Relaxed structures: Pt2Se3

One point defect at a time was put into Pt2Se3: Se vacancy (site 2 of 3); Pt vacancy (next to 6 Se); Se interstitial. The perfect cell has 30 atoms. Its lattice was held, and the atoms relaxed.

Pt2Se3 (C2/m), relaxed in r2SCAN+D3(BJ) (VASP):
{"group": "C2/m", "cell": {"a": 6.475, "b": 3.739, "c": 16.771, "beta": 97.39}, "sites": [["Pt", "4i", 0.0512, 0, 0.1541], ["Pt", "4i", 0.1506, 0, 0.452], ["Se", "4i", 0.0387, 0.5, 0.6162], ["Se", "4i", 0.1411, 0.5, 0.923], ["Se", "4i", 0.2439, 0.5, 0.2322]]}

Pt2Se3 (C2/m), relaxed in rev-vdW-DF2 (VASP):
{"group": "C2/m", "cell": {"a": 6.537, "b": 3.774, "c": 16.524, "beta": 97.58}, "sites": [["Pt", "4i", 0.0506, 0, 0.1522], ["Pt", "4i", 0.1506, 0, 0.4518], ["Se", "4i", 0.0395, 0.5, 0.6186], ["Se", "4i", 0.1423, 0.5, 0.9265], ["Se", "4i", 0.2439, 0.5, 0.2321]]}

A neutral Se vacancy (site 2 of 3) in Pt2Se3 (C2/m), 30-atom cell, relaxed in r2SCAN+D3(BJ) (VASP):
29
Lattice="0 6.4753 0 5.6078 3.2376 0 -1.8693 -1.0792 -16.6317" pbc="T T T"
Se -0.001 4.316 -15.321
Se 3.738 4.317 -15.321
Pt 0.02 2.146 -14.043
Pt 3.717 2.146 -14.044
Pt 1.869 5.419 -14.043
Se 0.067 0.039 -12.803
Se 1.869 3.159 -12.804
Se 3.67 6.514 -12.804
Se 1.87 1.08 -10.331
Se 0.001 4.317 -10.249
Se 3.739 4.317 -10.249
Pt 0.006 2.156 -9.139
Pt 3.735 2.156 -9.139
Pt 1.87 5.403 -9.139
Pt -0.01 -0.006 -7.54
Pt 1.87 3.251 -7.54
Pt 3.751 6.469 -7.54
Se 1.87 1.08 -6.429
Se 0.002 4.317 -6.392
Se 3.74 4.319 -6.392
Se -0.002 2.159 -3.834
Se 3.739 2.159 -3.813
Se 1.868 5.394 -3.834
Pt 0.004 0.002 -2.535
Pt 1.863 3.241 -2.535
Pt 3.738 6.468 -2.535
Se 1.881 1.086 -1.241
Se -0.013 4.323 -1.24
Se 3.738 4.302 -1.24

A neutral Se vacancy (site 2 of 3) in Pt2Se3 (C2/m), 30-atom cell, relaxed in rev-vdW-DF2 (VASP):
29
Lattice="0 6.5371 0 5.6613 3.2686 0 -1.8871 -1.0895 -16.3792" pbc="T T T"
Se -0.001 4.358 -15.136
Se 3.774 4.358 -15.136
Pt 0.027 2.163 -13.861
Pt 3.745 2.162 -13.862
Pt 1.887 5.479 -13.861
Se 0.068 0.039 -12.608
Se 1.886 3.188 -12.609
Se 3.704 6.577 -12.609
Se 1.887 1.09 -10.213
Se 0.001 4.358 -10.127
Se 3.775 4.359 -10.127
Pt 0.004 2.178 -8.999
Pt 3.773 2.178 -9
Pt 1.888 5.451 -8.999
Pt -0.008 -0.005 -7.416
Pt 1.889 3.28 -7.417
Pt 3.785 6.533 -7.417
Se 1.888 1.09 -6.287
Se 0.003 4.358 -6.253
Se 3.776 4.361 -6.253
Se -0.003 2.179 -3.789
Se 3.775 2.179 -3.762
Se 1.886 5.445 -3.789
Pt 0.006 0.003 -2.481
Pt 1.878 3.273 -2.481
Pt 3.774 6.527 -2.481
Se 1.898 1.096 -1.182
Se 3.773 4.345 -1.18
Se -0.012 4.364 -1.18

A neutral Pt vacancy (next to 6 Se) in Pt2Se3 (C2/m), 30-atom cell, relaxed in r2SCAN+D3(BJ) (VASP):
29
Lattice="0 6.4753 0 5.6078 3.2376 0 -1.8693 -1.0792 -16.6317" pbc="T T T"
Se 1.87 1.129 -15.405
Se -0.036 4.296 -15.398
Se 3.781 4.292 -15.405
Pt 0 2.158 -14.104
Pt 3.738 2.159 -14.104
Se 3.864 6.548 -12.751
Se -0.129 0.074 -12.747
Se 1.868 3.089 -12.747
Se 1.873 1.119 -10.394
Se -0.029 4.3 -10.393
Se 3.775 4.3 -10.394
Pt 1.871 5.397 -9.271
Pt 0.003 2.16 -9.189
Pt 3.741 2.16 -9.189
Pt 1.872 3.26 -7.601
Pt 0.02 6.466 -7.601
Pt 3.723 6.466 -7.603
Se 1.872 1.106 -6.462
Se -0.021 4.305 -6.463
Se 3.763 4.306 -6.462
Se -0.003 2.156 -3.712
Se 3.734 2.157 -3.712
Se 1.866 5.394 -3.712
Pt -0.003 -0.003 -2.41
Pt 1.865 3.236 -2.41
Pt 3.735 6.473 -2.413
Se 1.852 1.085 -1.107
Se 0.009 4.322 -1.109
Se 3.735 4.299 -1.107

A neutral Pt vacancy (next to 6 Se) in Pt2Se3 (C2/m), 30-atom cell, relaxed in rev-vdW-DF2 (VASP):
29
Lattice="0 6.5371 0 5.6613 3.2686 0 -1.8871 -1.0895 -16.3792" pbc="T T T"
Se 1.888 1.131 -15.205
Se -0.025 4.344 -15.194
Se 3.811 4.338 -15.205
Pt 0 2.178 -13.903
Pt 3.774 2.179 -13.903
Se -0.112 0.063 -12.55
Se 1.886 3.141 -12.55
Se 3.88 6.598 -12.555
Se 1.891 1.129 -10.241
Se -0.029 4.341 -10.241
Se 3.81 4.342 -10.241
Pt 1.888 5.448 -9.101
Pt 0.002 2.18 -9.024
Pt 3.777 2.181 -9.024
Pt 1.889 3.287 -7.452
Pt 0.017 6.529 -7.452
Pt 3.76 6.529 -7.455
Se 1.889 1.111 -6.296
Se -0.019 4.347 -6.298
Se 3.794 4.349 -6.296
Se -0.004 2.177 -3.709
Se 3.77 2.177 -3.709
Se 1.887 5.447 -3.708
Pt 1.883 3.267 -2.403
Pt -0.003 6.535 -2.403
Pt 3.771 6.535 -2.403
Se 1.866 1.098 -1.091
Se 3.771 4.336 -1.091
Se 0.013 4.365 -1.093

A neutral Se interstitial in Pt2Se3 (C2/m), 30-atom cell, relaxed in r2SCAN+D3(BJ) (VASP):
31
Lattice="0 6.4753 0 5.6078 3.2376 0 -1.8693 -1.0792 -16.6317" pbc="T T T"
Se 1.948 1.174 -15.001
Se 3.855 4.346 -15.001
Se 0.098 4.379 -15.028
Pt 1.96 5.454 -13.75
Pt 0.085 2.222 -13.732
Pt 3.831 8.685 -13.732
Se 0.093 0.056 -12.48
Se 1.96 3.299 -12.48
Se 3.812 6.523 -12.467
Se 1.831 1.06 -10.227
Se -0.048 4.295 -10.221
Se 3.698 4.302 -10.227
Pt -0.045 2.13 -9.113
Pt 3.686 2.142 -9.113
Pt 1.82 5.374 -9.115
Pt -0.051 -0.024 -7.554
Pt 1.818 3.214 -7.554
Pt 3.681 6.448 -7.567
Se 1.813 1.053 -6.448
Se -0.069 4.283 -6.445
Se 3.683 4.29 -6.448
Se 1.712 5.311 -4.3
Se -0.217 2.154 -4.12
Se 3.621 8.456 -4.12
Pt -0.121 -0.05 -2.935
Pt 1.761 3.167 -2.935
Pt 3.435 6.306 -2.825
Se 1.617 1.091 -1.591
Se 3.618 4.101 -1.591
Se 0.612 4.676 -1.364
Se 4.36 6.84 -0.67

A neutral Se interstitial in Pt2Se3 (C2/m), 30-atom cell, relaxed in rev-vdW-DF2 (VASP):
31
Lattice="0 6.5371 0 5.6613 3.2686 0 -1.8871 -1.0895 -16.3792" pbc="T T T"
Se 1.976 1.197 -14.819
Se 0.115 4.43 -14.846
Se 3.907 4.391 -14.819
Pt 0.094 2.25 -13.555
Pt 1.988 5.512 -13.566
Pt 3.877 8.77 -13.555
Se 0.102 0.063 -12.293
Se 1.987 3.334 -12.293
Se 3.856 6.59 -12.278
Se 1.855 1.073 -10.106
Se -0.044 4.339 -10.101
Se 3.739 4.347 -10.106
Pt -0.04 2.154 -8.979
Pt 3.727 2.166 -8.979
Pt 1.841 5.427 -8.982
Pt 3.716 6.509 -7.454
Pt -0.048 -0.022 -7.441
Pt 1.839 3.247 -7.441
Se 1.832 1.067 -6.32
Se -0.073 4.322 -6.322
Se 3.722 4.331 -6.32
Se 1.708 5.35 -4.239
Se -0.222 2.163 -4.063
Se 3.644 8.54 -4.063
Pt -0.134 -0.058 -2.862
Pt 1.765 3.191 -2.862
Pt 3.455 6.359 -2.778
Se 1.628 1.093 -1.511
Se 3.643 4.141 -1.511
Se 0.61 4.716 -1.285
Se 4.36 6.881 -0.606
